Relaxed surfaces of Ir2RhS4 (C2/m)

Miller indices refer to the conventional cell with roughly a = 10.4 Å, b = 10.8 Å, c = 6.3 Å, beta = 107.7°. A slab's termination, or an adsorbate's site, needn't be the most stable one. Unless it was free, the lattice is the bulk crystal's, which may come from another functional.

A (100) slab (12 Ir, 6 Rh and 24 S atoms), relaxed in RPBE:
42
Lattice="6.3557 0 0 0 10.9376 0 0 0 22.4089" pbc="T T F"
S 5.968 2.266 7.062
S 5.968 8.671 7.062
Ir 5.955 0 7.446
S 2.721 3.595 7.398
S 5.902 5.469 7.447
S 2.721 7.343 7.398
Ir 1.757 1.399 7.505
Ir 1.757 9.539 7.505
S 3.586 0 7.892
Rh 4.833 3.669 8.645
Rh 4.833 7.269 8.645
Rh 1.602 5.469 8.688
S 6.274 0 9.732
S 3.742 5.469 9.763
S 0.495 3.696 9.942
S 0.495 7.242 9.942
Ir 1.538 1.563 10.146
Ir 1.538 9.375 10.146
S 3.726 2.273 10.2
S 3.726 8.664 10.2
Ir 4.051 0 10.291
Ir 3.969 5.469 12.118
S 4.295 3.195 12.209
S 4.295 7.742 12.209
Ir 0.126 3.906 12.262
Ir 0.126 7.031 12.262
S 1.169 1.773 12.467
S 1.169 9.164 12.467
S 4.278 0 12.646
S 1.747 5.469 12.677
Rh 0.063 0 13.721
Rh 3.187 1.8 13.764
Rh 3.187 9.138 13.764
S 4.434 5.469 14.517
Ir 6.263 4.07 14.904
Ir 6.263 6.868 14.904
S 2.119 0 14.962
S 5.3 1.874 15.011
Ir 2.065 5.469 14.963
S 5.3 9.064 15.011
S 2.053 3.202 15.347
S 2.053 7.735 15.347

A (100) slab with OH added as an adsorbate (1 H, 12 Ir, 1 O, 6 Rh and 24 S atoms), relaxed in RPBE with the first 21 atoms held:
44
Lattice="6.3557 0 0 0 10.9376 0 0 0 22.4089" pbc="T T F"
S 5.968 2.266 5.812
S 5.968 8.671 5.812
S 2.721 3.595 6.148
S 2.721 7.343 6.148
Ir 5.955 0 6.196
S 5.902 5.469 6.197
Ir 1.757 1.399 6.255
Ir 1.757 9.539 6.255
S 3.586 0 6.642
Rh 4.833 3.669 7.395
Rh 1.602 5.469 7.438
Rh 4.833 7.269 7.395
S 6.274 0 8.482
S 3.742 5.469 8.513
S 0.495 3.696 8.692
S 0.495 7.242 8.692
Ir 1.538 1.563 8.896
Ir 1.538 9.375 8.896
Ir 4.051 0 9.041
S 3.726 2.273 8.95
S 3.726 8.664 8.95
Ir 3.963 5.467 10.877
S 4.294 3.196 10.963
Ir 0.119 3.906 11.018
Ir 0.121 7.032 11.024
S 4.289 7.737 10.959
S 1.166 1.78 11.216
S 1.17 9.161 11.21
S 4.269 0.014 11.38
S 1.739 5.469 11.428
Rh 0.054 0.016 12.447
Rh 3.183 1.806 12.502
Rh 3.177 9.147 12.517
S 4.438 5.454 13.286
S 2.104 0.012 13.706
Ir 6.262 4.058 13.669
Ir 2.067 5.468 13.716
Ir 6.268 6.855 13.693
S 5.301 9.079 13.689
S 5.291 1.838 13.797
S 2.054 3.201 14.094
S 2.053 7.733 14.118
O 5.192 9.531 15.304
H 5.168 10.514 15.313

A (100) slab with OH added as an adsorbate (1 H, 12 Ir, 1 O, 6 Rh and 24 S atoms), relaxed in RPBE with the first 21 atoms held:
44
Lattice="6.3557 0 0 0 10.9376 0 0 0 22.4089" pbc="T T F"
S 5.968 2.266 5.812
S 5.968 8.671 5.812
S 2.721 3.595 6.148
S 2.721 7.343 6.148
Ir 5.955 0 6.196
S 5.902 5.469 6.197
Ir 1.757 1.399 6.255
Ir 1.757 9.539 6.255
S 3.586 0 6.642
Rh 4.833 3.669 7.395
Rh 1.602 5.469 7.438
Rh 4.833 7.269 7.395
S 6.274 0 8.482
S 3.742 5.469 8.513
S 0.495 3.696 8.692
S 0.495 7.242 8.692
Ir 1.538 1.563 8.896
Ir 1.538 9.375 8.896
Ir 4.051 0 9.041
S 3.726 2.273 8.95
S 3.726 8.664 8.95
S 4.299 3.198 10.948
Ir 3.989 5.469 10.852
S 4.3 7.741 10.947
Ir 0.134 3.895 11.011
Ir 0.133 7.041 11.012
S 1.164 1.769 11.211
S 1.164 9.168 11.21
S 4.276 0 11.395
S 1.762 5.467 11.516
Rh 0.063 0 12.463
Rh 3.174 1.813 12.496
Rh 3.175 9.13 12.495
S 4.42 5.466 13.228
Ir 6.263 4.067 13.647
Ir 6.254 6.866 13.649
S 2.114 0.001 13.703
S 5.276 1.896 13.761
S 5.273 9.044 13.765
Ir 2.011 5.47 13.941
S 2.007 3.128 14.106
S 2.008 7.804 14.102
O 2.456 5.402 15.891
H 2.479 6.317 16.231

A (100) slab with O2H added as an adsorbate (1 H, 12 Ir, 2 O, 6 Rh and 24 S atoms), relaxed in RPBE with the first 21 atoms held:
45
Lattice="6.3557 0 0 0 10.9376 0 0 0 22.4089" pbc="T T F"
S 5.968 2.266 5.812
S 5.968 8.671 5.812
S 2.721 3.595 6.148
S 2.721 7.343 6.148
Ir 5.955 0 6.196
S 5.902 5.469 6.197
Ir 1.757 1.399 6.255
Ir 1.757 9.539 6.255
S 3.586 0 6.642
Rh 4.833 3.669 7.395
Rh 1.602 5.469 7.438
Rh 4.833 7.269 7.395
S 6.274 0 8.482
S 3.742 5.469 8.513
S 0.495 3.696 8.692
S 0.495 7.242 8.692
Ir 1.538 1.563 8.896
Ir 1.538 9.375 8.896
Ir 4.051 0 9.041
S 3.726 2.273 8.95
S 3.726 8.664 8.95
S 4.3 3.198 10.946
Ir 3.989 5.469 10.857
S 4.301 7.74 10.949
Ir 0.132 3.898 11.017
Ir 0.134 7.037 11.014
S 1.16 1.771 11.207
S 1.162 9.168 11.208
S 4.276 0 11.392
S 1.764 5.464 11.518
Rh 0.059 0.004 12.461
Rh 3.172 1.811 12.485
Rh 3.172 9.13 12.491
S 4.417 5.469 13.243
S 2.112 0.005 13.699
Ir 6.244 4.064 13.658
Ir 6.261 6.87 13.651
S 5.271 1.884 13.761
S 5.275 9.047 13.756
Ir 2.015 5.473 13.927
S 2.004 3.139 14.069
S 2.009 7.817 14.094
O 2.422 5.648 15.896
O 2.06 4.516 16.731
H 2.68 4.666 17.473
